Relaxed structures from a DFT study of CH2CC adsorbed on Al-terminated RuAl(100) precovered with 1.9 tmm per nm²

They can include metastable forms and reference structures, such as a clean host or a free molecule. Learned potentials proposed many of the starting structures, and made any amorphous part.

A slab (Al48C11H14Ru36), relaxed in rev-vdW-DF2 with the first 48 atoms held:
109
Lattice="10.7907 0 0 -4.1503 9.9606 0 0 0 25" pbc="T T F"
Al 0 0 6
Al 4.15 0.83 6
Al 8.3 1.66 6
Al 1.66 2.49 6
Al 5.81 3.32 6
Al -0.83 4.15 6
Al 3.32 4.98 6
Al 7.471 5.81 6
Al 0.83 6.64 6
Al 4.98 7.471 6
Al -1.66 8.3 6
Al 2.49 9.131 6
Ru 2.075 0.415 7.496
Ru 6.225 1.245 7.496
Ru -0.415 2.075 7.496
Ru 3.735 2.905 7.496
Ru 7.886 3.735 7.496
Ru 1.245 4.565 7.496
Ru 5.395 5.395 7.496
Ru -1.245 6.225 7.496
Ru 2.905 7.056 7.496
Ru 7.055 7.886 7.496
Ru 0.415 8.716 7.496
Ru 4.565 9.546 7.496
Al 0 0 8.993
Al 4.15 0.83 8.993
Al 8.3 1.66 8.993
Al 1.66 2.49 8.993
Al 5.81 3.32 8.993
Al -0.83 4.15 8.993
Al 3.32 4.98 8.993
Al 7.471 5.81 8.993
Al 0.83 6.64 8.993
Al 4.98 7.471 8.993
Al -1.66 8.3 8.993
Al 2.49 9.131 8.993
Ru 2.075 0.415 10.489
Ru 6.225 1.245 10.489
Ru -0.415 2.075 10.489
Ru 3.735 2.905 10.489
Ru 7.886 3.735 10.489
Ru 1.245 4.565 10.489
Ru 5.395 5.395 10.489
Ru -1.245 6.225 10.489
Ru 2.905 7.056 10.489
Ru 7.055 7.886 10.489
Ru 0.415 8.716 10.489
Ru 4.565 9.546 10.489
Al 2.478 9.123 11.95
Al 0.047 0.037 12.009
Al 4.143 0.835 11.987
Al 8.331 1.683 11.988
Al 1.658 2.459 12.016
Al 5.807 3.352 12.001
Al -0.876 4.114 11.985
Al 3.322 4.961 11.983
Al 7.451 5.795 11.983
Al 0.85 6.663 11.964
Al 5.001 7.457 11.974
Al -1.684 8.31 11.985
Ru 1.179 4.576 13.435
Ru -1.225 6.214 13.434
Ru 4.61 9.557 13.432
Ru 6.248 1.261 13.454
Ru 3.736 2.897 13.502
Ru 2.945 7.044 13.487
Ru 7.036 7.917 13.542
Ru 0.369 8.696 13.518
Ru 2.132 0.383 13.585
Ru -0.423 2.112 13.618
Ru 7.874 3.67 13.607
Ru 5.369 5.417 13.554
Al 7.464 5.813 14.721
Al 2.494 9.136 14.654
Al 1.656 2.524 14.935
Al 3.259 5.006 14.857
Al 0.9 6.653 14.889
Al 0.082 0.036 14.957
Al 4.212 0.756 14.963
Al 8.311 1.538 15.022
Al 5.804 3.319 14.984
Al -0.869 4.243 15.021
Al 4.949 7.575 15.011
Al -1.667 8.159 15.011
C 3.283 3.283 15.828
C 4.425 2.638 16.341
C 8.385 0.815 17.041
C 4.37 1.367 16.986
C 0.817 6.624 17.016
C -1.524 7.42 17.037
C 4.767 8.277 17.037
C 10.718 0.01 17.083
C -0.98 4.931 17.058
C -0.573 6.321 17.125
C 5.177 9.671 17.139
H 7.358 0.554 17.327
H 1.515 5.84 17.335
H 1.119 7.633 17.323
H 3.725 8.092 17.334
H 0.229 1.016 17.396
H 8.778 4.74 17.384
H -2.541 7.15 17.357
H -3.535 9.187 17.415
H 5.274 0.975 17.462
H 3.43 1.096 17.493
H 8.722 1.704 17.597
H -0.274 4.256 17.566
H 5.443 7.601 17.584
H -1.177 8.317 17.573

A slab (Al48C11H14Ru36), relaxed in rev-vdW-DF2 with the first 48 atoms held:
109
Lattice="10.7907 0 0 -4.1503 9.9606 0 0 0 25" pbc="T T F"
Al 0 0 6
Al 4.15 0.83 6
Al 8.3 1.66 6
Al 1.66 2.49 6
Al 5.81 3.32 6
Al -0.83 4.15 6
Al 3.32 4.98 6
Al 7.471 5.81 6
Al 0.83 6.64 6
Al 4.98 7.471 6
Al -1.66 8.3 6
Al 2.49 9.131 6
Ru 2.075 0.415 7.496
Ru 6.225 1.245 7.496
Ru -0.415 2.075 7.496
Ru 3.735 2.905 7.496
Ru 7.886 3.735 7.496
Ru 1.245 4.565 7.496
Ru 5.395 5.395 7.496
Ru -1.245 6.225 7.496
Ru 2.905 7.056 7.496
Ru 7.055 7.886 7.496
Ru 0.415 8.716 7.496
Ru 4.565 9.546 7.496
Al 0 0 8.993
Al 4.15 0.83 8.993
Al 8.3 1.66 8.993
Al 1.66 2.49 8.993
Al 5.81 3.32 8.993
Al -0.83 4.15 8.993
Al 3.32 4.98 8.993
Al 7.471 5.81 8.993
Al 0.83 6.64 8.993
Al 4.98 7.471 8.993
Al -1.66 8.3 8.993
Al 2.49 9.131 8.993
Ru 2.075 0.415 10.489
Ru 6.225 1.245 10.489
Ru -0.415 2.075 10.489
Ru 3.735 2.905 10.489
Ru 7.886 3.735 10.489
Ru 1.245 4.565 10.489
Ru 5.395 5.395 10.489
Ru -1.245 6.225 10.489
Ru 2.905 7.056 10.489
Ru 7.055 7.886 10.489
Ru 0.415 8.716 10.489
Ru 4.565 9.546 10.489
Al 4.188 0.858 11.996
Al 8.299 1.647 11.998
Al 1.656 2.53 11.979
Al 5.77 3.281 12.011
Al -0.813 4.156 11.97
Al 3.345 4.965 11.993
Al 7.46 5.816 11.977
Al 0.799 6.616 11.971
Al 5.004 7.478 11.98
Al -1.655 8.295 11.974
Al 2.508 9.165 11.977
Al 6.604 9.931 11.969
Ru 2.06 0.442 13.395
Ru 7.85 3.719 13.442
Ru 2.875 7.064 13.431
Ru -0.382 2.055 13.536
Ru 1.298 4.592 13.537
Ru 5.422 5.358 13.543
Ru -1.285 6.259 13.528
Ru 0.459 8.7 13.467
Ru 6.248 1.213 13.63
Ru 3.684 2.911 13.593
Ru 7.115 7.848 13.579
Ru 4.527 9.586 13.564
Al -0.825 4.165 14.675
Al 4.982 7.464 14.704
Al 4.104 0.764 14.839
Al 6.629 9.926 14.758
Al 0.759 6.621 14.915
Al -1.584 8.361 14.916
Al 8.316 1.784 15.028
Al 1.647 2.564 15.025
Al 5.728 3.276 14.969
Al 3.339 5.119 15.008
Al 7.505 5.688 15.031
Al 2.504 9.039 15.025
C -1.369 9.636 16.452
C 2.489 0.817 16.893
C 3.222 5.883 17.034
C 0.866 6.637 17.04
C 1.957 2.124 17.069
C 8.252 2.51 17.054
C 5.903 3.275 17.093
C 7.678 4.997 17.06
C 2.251 6.964 17.129
C 2.631 8.364 17.055
C 7.29 3.597 17.155
H 9.28 2.79 17.327
H 0.588 5.618 17.337
H 4.241 6.178 17.328
H 5.62 2.261 17.4
H 5.208 4.047 17.44
H -2.077 5.2 17.366
H 0.154 7.406 17.363
H 3.659 8.573 17.38
H 2.659 2.838 17.523
H 7.935 1.614 17.61
H 1.02 2.113 17.65
H 2.904 4.998 17.606
H 6.984 5.662 17.597
H 1.912 9.024 17.565

A slab (Al48C11H14Ru36), relaxed in rev-vdW-DF2 with the first 48 atoms held:
109
Lattice="10.7907 0 0 -4.1503 9.9606 0 0 0 25" pbc="T T F"
Al 0 0 6
Al 4.15 0.83 6
Al 8.3 1.66 6
Al 1.66 2.49 6
Al 5.81 3.32 6
Al -0.83 4.15 6
Al 3.32 4.98 6
Al 7.471 5.81 6
Al 0.83 6.64 6
Al 4.98 7.471 6
Al -1.66 8.3 6
Al 2.49 9.131 6
Ru 2.075 0.415 7.496
Ru 6.225 1.245 7.496
Ru -0.415 2.075 7.496
Ru 3.735 2.905 7.496
Ru 7.886 3.735 7.496
Ru 1.245 4.565 7.496
Ru 5.395 5.395 7.496
Ru -1.245 6.225 7.496
Ru 2.905 7.056 7.496
Ru 7.055 7.886 7.496
Ru 0.415 8.716 7.496
Ru 4.565 9.546 7.496
Al 0 0 8.993
Al 4.15 0.83 8.993
Al 8.3 1.66 8.993
Al 1.66 2.49 8.993
Al 5.81 3.32 8.993
Al -0.83 4.15 8.993
Al 3.32 4.98 8.993
Al 7.471 5.81 8.993
Al 0.83 6.64 8.993
Al 4.98 7.471 8.993
Al -1.66 8.3 8.993
Al 2.49 9.131 8.993
Ru 2.075 0.415 10.489
Ru 6.225 1.245 10.489
Ru -0.415 2.075 10.489
Ru 3.735 2.905 10.489
Ru 7.886 3.735 10.489
Ru 1.245 4.565 10.489
Ru 5.395 5.395 10.489
Ru -1.245 6.225 10.489
Ru 2.905 7.056 10.489
Ru 7.055 7.886 10.489
Ru 0.415 8.716 10.489
Ru 4.565 9.546 10.489
Al 0.019 0.045 12.005
Al 4.127 0.835 12.007
Al 8.319 1.699 12.005
Al 1.652 2.436 11.995
Al 5.817 3.347 12.003
Al -0.858 4.113 12.012
Al 3.35 4.965 11.978
Al 7.45 5.772 11.981
Al 0.81 6.652 11.964
Al 4.967 7.474 11.954
Al -1.632 8.326 11.972
Al 2.497 9.126 11.957
Ru 6.224 1.277 13.443
Ru 1.256 4.537 13.403
Ru 7.091 7.896 13.425
Ru 5.394 5.404 13.517
Ru -1.3 6.232 13.465
Ru 2.862 7.004 13.503
Ru 0.425 8.715 13.526
Ru 4.592 9.587 13.496
Ru 2.099 0.378 13.587
Ru 3.74 2.918 13.583
Ru 7.898 3.761 13.634
Ru -0.463 2.055 13.675
Al 4.974 7.492 14.676
Al 2.515 9.123 14.694
Al 1.658 2.455 14.78
Al 0.76 6.57 14.815
Al -1.588 8.284 14.94
Al 4.263 0.838 15.001
Al 8.186 1.627 15.044
Al 5.815 3.386 14.956
Al -0.821 4.229 14.958
Al 3.359 5.009 14.994
Al 7.412 5.911 14.993
Al 6.663 9.846 15.027
C 0.24 5.024 16.472
C 1.407 5.285 16.863
C 4.962 0.928 17.041
C 2.822 5.298 17.025
C 7.254 6.584 17.03
C 6.748 9.087 17.041
C 7.48 1.351 17.056
C 6.107 1.819 17.145
C 5.879 3.223 17.082
C -3.112 7.969 17.13
C -1.716 8.244 17.06
H 7.619 0.292 17.318
H 6.214 6.401 17.335
H 5.717 8.836 17.332
H 1.017 9.852 17.343
H 4.901 3.574 17.422
H 6.708 3.864 17.399
H 3.234 6.251 17.39
H -1.041 7.44 17.377
H -1.401 9.242 17.381
H 7.944 5.9 17.549
H 0.456 0.008 17.602
H 4.083 1.32 17.576
H 8.179 1.982 17.626
H 3.145 4.485 17.696

A slab (Al48C11H14Ru36), relaxed in rev-vdW-DF2 with the first 48 atoms held:
109
Lattice="10.7907 0 0 -4.1503 9.9606 0 0 0 25" pbc="T T F"
Al 0 0 6
Al 4.15 0.83 6
Al 8.3 1.66 6
Al 1.66 2.49 6
Al 5.81 3.32 6
Al -0.83 4.15 6
Al 3.32 4.98 6
Al 7.471 5.81 6
Al 0.83 6.64 6
Al 4.98 7.471 6
Al -1.66 8.3 6
Al 2.49 9.131 6
Ru 2.075 0.415 7.496
Ru 6.225 1.245 7.496
Ru -0.415 2.075 7.496
Ru 3.735 2.905 7.496
Ru 7.886 3.735 7.496
Ru 1.245 4.565 7.496
Ru 5.395 5.395 7.496
Ru -1.245 6.225 7.496
Ru 2.905 7.056 7.496
Ru 7.055 7.886 7.496
Ru 0.415 8.716 7.496
Ru 4.565 9.546 7.496
Al 0 0 8.993
Al 4.15 0.83 8.993
Al 8.3 1.66 8.993
Al 1.66 2.49 8.993
Al 5.81 3.32 8.993
Al -0.83 4.15 8.993
Al 3.32 4.98 8.993
Al 7.471 5.81 8.993
Al 0.83 6.64 8.993
Al 4.98 7.471 8.993
Al -1.66 8.3 8.993
Al 2.49 9.131 8.993
Ru 2.075 0.415 10.489
Ru 6.225 1.245 10.489
Ru -0.415 2.075 10.489
Ru 3.735 2.905 10.489
Ru 7.886 3.735 10.489
Ru 1.245 4.565 10.489
Ru 5.395 5.395 10.489
Ru -1.245 6.225 10.489
Ru 2.905 7.056 10.489
Ru 7.055 7.886 10.489
Ru 0.415 8.716 10.489
Ru 4.565 9.546 10.489
Al 0.012 0.013 11.997
Al 4.143 0.853 11.992
Al 8.316 1.643 11.983
Al 1.66 2.448 12.003
Al 5.817 3.321 11.986
Al -0.833 4.15 11.964
Al 3.295 4.964 11.96
Al 7.466 5.8 11.978
Al 0.829 6.661 11.968
Al 4.985 7.512 11.976
Al -1.661 8.298 11.979
Al 2.499 9.115 11.996
Ru 1.226 4.527 13.432
Ru 5.321 5.415 13.424
Ru 6.237 1.259 13.472
Ru 7.948 3.706 13.504
Ru -1.275 6.197 13.533
Ru 2.972 7.018 13.539
Ru 7.041 7.845 13.54
Ru 0.426 8.768 13.528
Ru 4.549 9.562 13.548
Ru 2.13 0.416 13.561
Ru -0.454 2.114 13.587
Ru 3.746 2.943 13.571
Al 0.841 6.643 14.671
Al 0.007 0.005 14.751
Al 7.403 5.72 14.839
Al -1.65 8.285 14.789
Al 1.67 2.439 14.945
Al 5.858 3.384 14.859
Al 2.498 9.068 14.929
Al 4.278 0.918 15.025
Al 8.202 1.638 15.026
Al -0.736 4.201 15.033
Al 3.147 4.95 15.008
Al 4.991 7.531 15.009
C 6.126 4.651 16.405
C 5.919 5.809 16.851
C 2.445 4.884 17.047
C 5.388 7.115 17.048
C 6.361 0.628 17.143
C 4.991 1.105 17.055
C 7.513 1.509 17.063
C 1.585 2.569 17.07
C 1.32 3.969 17.148
C -0.064 4.408 17.059
C 2.433 9.182 17.05
H 4.865 2.158 17.344
H -0.226 5.458 17.34
H 2.212 5.919 17.336
H 0.77 1.902 17.373
H 2.57 2.239 17.415
H 7.322 2.542 17.382
H 1.601 8.537 17.359
H 3.41 8.83 17.392
H 6.094 7.845 17.472
H 4.291 0.459 17.608
H 8.399 1.085 17.561
H -0.754 3.751 17.612
H 3.34 4.524 17.578
H 4.48 7.074 17.671

A slab (Al48C8H12Ru36), relaxed in rev-vdW-DF2 with the first 48 atoms held:
104
Lattice="10.7907 0 0 -4.1503 9.9606 0 0 0 25" pbc="T T F"
Al 0 0 6
Al 4.15 0.83 6
Al 8.3 1.66 6
Al 1.66 2.49 6
Al 5.81 3.32 6
Al -0.83 4.15 6
Al 3.32 4.98 6
Al 7.471 5.81 6
Al 0.83 6.64 6
Al 4.98 7.471 6
Al -1.66 8.3 6
Al 2.49 9.131 6
Ru 2.075 0.415 7.496
Ru 6.225 1.245 7.496
Ru -0.415 2.075 7.496
Ru 3.735 2.905 7.496
Ru 7.886 3.735 7.496
Ru 1.245 4.565 7.496
Ru 5.395 5.395 7.496
Ru -1.245 6.225 7.496
Ru 2.905 7.056 7.496
Ru 7.055 7.886 7.496
Ru 0.415 8.716 7.496
Ru 4.565 9.546 7.496
Al 0 0 8.993
Al 4.15 0.83 8.993
Al 8.3 1.66 8.993
Al 1.66 2.49 8.993
Al 5.81 3.32 8.993
Al -0.83 4.15 8.993
Al 3.32 4.98 8.993
Al 7.471 5.81 8.993
Al 0.83 6.64 8.993
Al 4.98 7.471 8.993
Al -1.66 8.3 8.993
Al 2.49 9.131 8.993
Ru 2.075 0.415 10.489
Ru 6.225 1.245 10.489
Ru -0.415 2.075 10.489
Ru 3.735 2.905 10.489
Ru 7.886 3.735 10.489
Ru 1.245 4.565 10.489
Ru 5.395 5.395 10.489
Ru -1.245 6.225 10.489
Ru 2.905 7.056 10.489
Ru 7.055 7.886 10.489
Ru 0.415 8.716 10.489
Ru 4.565 9.546 10.489
Al 4.168 0.849 11.994
Al 8.292 1.646 11.984
Al 1.666 2.497 11.973
Al 5.778 3.289 12.002
Al -0.813 4.149 11.956
Al 3.344 4.972 11.987
Al 7.453 5.82 11.976
Al 0.803 6.64 11.975
Al 4.994 7.481 11.981
Al -1.655 8.309 11.97
Al 2.497 9.156 11.99
Al 6.632 9.931 11.979
Ru 7.853 3.727 13.442
Ru 2.875 7.059 13.442
Ru 2.073 0.421 13.509
Ru -0.425 2.054 13.499
Ru 1.288 4.6 13.526
Ru -1.276 6.222 13.491
Ru 0.453 8.71 13.537
Ru 6.271 1.224 13.607
Ru 3.717 2.95 13.576
Ru 5.419 5.365 13.556
Ru 7.076 7.841 13.56
Ru 4.538 9.59 13.579
Al -0.827 4.149 14.678
Al 4.965 7.464 14.715
Al 4.16 0.834 14.773
Al 1.636 2.511 14.788
Al -1.635 8.297 14.773
Al 6.635 9.941 14.79
Al 0.753 6.623 14.926
Al 8.309 1.788 15.033
Al 5.763 3.291 14.964
Al 3.332 5.122 15.015
Al 7.509 5.692 15.022
Al 2.523 9.03 15.035
C 8.262 2.524 17.059
C 5.918 3.293 17.095
C 7.692 5.013 17.061
C 3.205 5.847 17.055
C 0.864 6.635 17.056
C 2.659 8.335 17.076
C 7.304 3.614 17.162
C 2.254 6.942 17.152
H 9.293 2.798 17.326
H 5.636 2.277 17.397
H 5.216 4.06 17.434
H -2.061 5.216 17.36
H 0.567 5.626 17.367
H 4.227 6.119 17.355
H 0.167 7.414 17.386
H 3.695 8.524 17.39
H 7.945 1.631 17.619
H 2.869 4.95 17.598
H 7 5.679 17.6
H 1.963 9.008 17.599
